Relaxed structures: Pm-3m YPd3(111) on R-3m As(0001)

3 cells of YPd3(111) on 7 of As(0001), with [1-21] along [41-50]; the film is strained by −0.4% and −0.4% in the plane and +0.4% along its normal. The learned potential PET-MAD placed the film on the substrate, for up to three pairs of terminations. DFT then relaxed up to 6 Å on each side of the interface, with the rest of the substrate held and the rest of the film rigid, and the same atoms of each slab alone.

The interface (56 As, 45 Pd and 15 Y atoms), relaxed in r2SCAN+rVV10:
116
Lattice="-1.8827 9.7827 0 -7.5307 -6.5218 0 0 0 38.4" pbc="T T F"
As -7.526 -6.519 7.359
As -5.643 -3.258 7.359
As -7.526 0.003 7.359
As -3.76 0.003 7.359
As -5.643 3.264 7.359
As -1.878 3.264 7.359
As -3.76 6.525 7.359
As -7.527 -2.171 8.652
As -3.761 -2.171 8.652
As -5.644 1.09 8.652
As -1.879 1.09 8.652
As -7.527 4.351 8.652
As -3.761 4.351 8.652
As -1.879 7.612 8.652
As -7.53 -4.348 10.95
As -5.647 -1.087 10.95
As -1.882 -1.087 10.95
As -7.53 2.174 10.95
As -3.765 2.174 10.95
As -5.647 5.435 10.95
As -1.882 5.435 10.95
As -5.648 -3.261 12.23
As -7.531 0 12.23
As -3.765 0 12.23
As 0 0 12.23
As -5.648 3.261 12.23
As -1.883 3.261 12.23
As -3.765 6.522 12.23
As -7.531 -2.174 14.521
As -3.765 -2.174 14.521
As -5.648 1.087 14.521
As -1.883 1.087 14.521
As -7.531 4.348 14.521
As -3.765 4.348 14.521
As -1.883 7.609 14.521
As -7.533 -4.341 15.826
As -5.648 -1.087 15.785
As -1.886 -1.091 15.789
As -7.554 2.174 15.83
As -3.771 2.165 15.786
As -5.658 5.424 15.822
As -1.892 5.432 15.819
As -5.563 -3.188 17.906
As -0.101 0.027 17.887
As -5.629 3.152 17.924
As -7.564 -0.03 18.005
As -1.881 3.294 18.016
As -3.742 6.493 18.049
As -3.783 -0.003 18.319
As -7.542 4.342 18.893
As -7.501 -2.246 19.325
As -1.842 7.668 19.306
As -3.849 4.314 19.358
As -3.657 -2.284 19.543
As -5.837 1.025 19.513
As -1.891 1.25 19.515
Pd -2.943 2.72 21.532
Pd -7.561 -3.178 21.635
Pd -6.661 -0.54 21.553
Pd -8.672 1.664 21.628
Pd -4.78 4.815 21.635
Pd -3.88 7.632 21.583
Pd -4.815 -2.715 21.66
Y -3.858 0.015 21.67
Pd -1.028 0.543 21.671
Pd -5.752 2.201 21.655
Y -7.635 4.356 21.731
Y -1.975 5.45 21.673
Pd -6.059 -3.786 23.986
Pd -7.948 -1.604 23.965
Pd -5.119 -1.07 23.971
Pd -2.3 -0.531 23.977
Y -7.006 1.09 23.997
Pd -4.172 1.645 23.968
Y -1.361 2.195 24.001
Pd -8.892 3.264 23.985
Pd -6.055 3.81 23.983
Pd -3.221 4.356 23.964
Y -5.115 6.533 24.006
Pd -2.308 7.066 23.964
Pd -7.316 -4.88 26.338
Y -6.375 -2.162 26.338
Pd -3.551 -1.619 26.338
Pd -8.257 0.012 26.338
Pd -5.433 0.555 26.338
Pd -2.609 1.098 26.338
Pd -7.316 2.729 26.338
Y -4.492 3.272 26.338
Pd -1.668 3.816 26.338
Pd -6.375 5.446 26.338
Pd -3.551 5.99 26.338
Y -2.609 8.707 26.338
Pd -7.644 -3.255 28.703
Pd -4.795 -2.706 28.703
Pd -6.692 -0.517 28.703
Y -3.865 0.016 28.68
Pd -1.044 0.569 28.703
Pd -8.56 1.642 28.703
Pd -5.761 2.179 28.703
Pd -2.912 2.729 28.703
Y -7.63 4.364 28.68
Pd -4.809 4.917 28.703
Y -1.982 5.451 28.68
Pd -3.878 7.614 28.703
Pd -6.065 -3.787 30.988
Pd -7.948 -1.617 30.988
Pd -5.12 -1.072 30.989
Pd -2.3 -0.53 30.988
Pd -4.183 1.648 30.988
Pd -8.885 3.276 30.989
Pd -6.065 3.818 30.988
Pd -3.237 4.363 30.989
Pd -2.3 7.083 30.988
Y -7.007 1.097 31.11
Y -1.359 2.184 31.11
Y -5.125 6.532 31.11

The strained slab of Pm-3m YPd3(111) alone (45 Pd and 15 Y atoms), relaxed in r2SCAN+rVV10:
60
Lattice="-1.8827 9.7827 0 -7.5307 -6.5218 0 0 0 23.04" pbc="T T F"
Y -3.907 0.012 6.782
Y -7.672 4.36 6.782
Y -2.024 5.447 6.782
Pd -7.655 -3.238 6.87
Pd -4.849 -2.705 6.863
Pd -6.724 -0.551 6.87
Pd -1.076 0.535 6.87
Pd -8.615 1.643 6.863
Pd -5.773 2.197 6.87
Pd -2.967 2.73 6.863
Pd -4.842 4.883 6.87
Pd -3.89 7.632 6.87
Pd -6.091 -3.807 9.16
Pd -7.992 -1.617 9.163
Pd -5.143 -1.072 9.16
Pd -2.344 -0.53 9.163
Y -7.036 1.095 9.169
Pd -4.208 1.628 9.16
Y -1.388 2.182 9.169
Pd -8.909 3.275 9.16
Pd -6.11 3.818 9.163
Pd -3.261 4.362 9.16
Y -5.153 6.53 9.169
Pd -2.325 7.063 9.16
Pd -7.347 -4.885 11.521
Y -6.406 -2.167 11.521
Pd -3.582 -1.624 11.521
Pd -8.288 0.007 11.521
Pd -5.464 0.55 11.521
Pd -2.64 1.093 11.521
Pd -7.347 2.724 11.521
Y -4.523 3.267 11.521
Pd -1.699 3.811 11.521
Pd -6.406 5.441 11.521
Pd -3.582 5.985 11.521
Y -2.64 8.702 11.521
Pd -7.675 -3.26 13.886
Pd -4.826 -2.711 13.885
Pd -6.723 -0.522 13.885
Y -3.896 0.011 13.862
Pd -1.075 0.564 13.885
Pd -8.591 1.637 13.885
Pd -5.792 2.174 13.886
Pd -2.943 2.724 13.885
Y -7.661 4.359 13.862
Pd -4.84 4.912 13.885
Y -2.013 5.446 13.862
Pd -3.909 7.609 13.886
Pd -6.096 -3.792 16.17
Pd -7.979 -1.622 16.17
Pd -5.151 -1.077 16.171
Pd -2.331 -0.535 16.17
Pd -4.213 1.643 16.17
Pd -8.916 3.271 16.171
Pd -6.096 3.813 16.17
Pd -3.268 4.358 16.171
Pd -2.331 7.078 16.17
Y -7.038 1.092 16.293
Y -1.39 2.179 16.293
Y -5.156 6.527 16.293
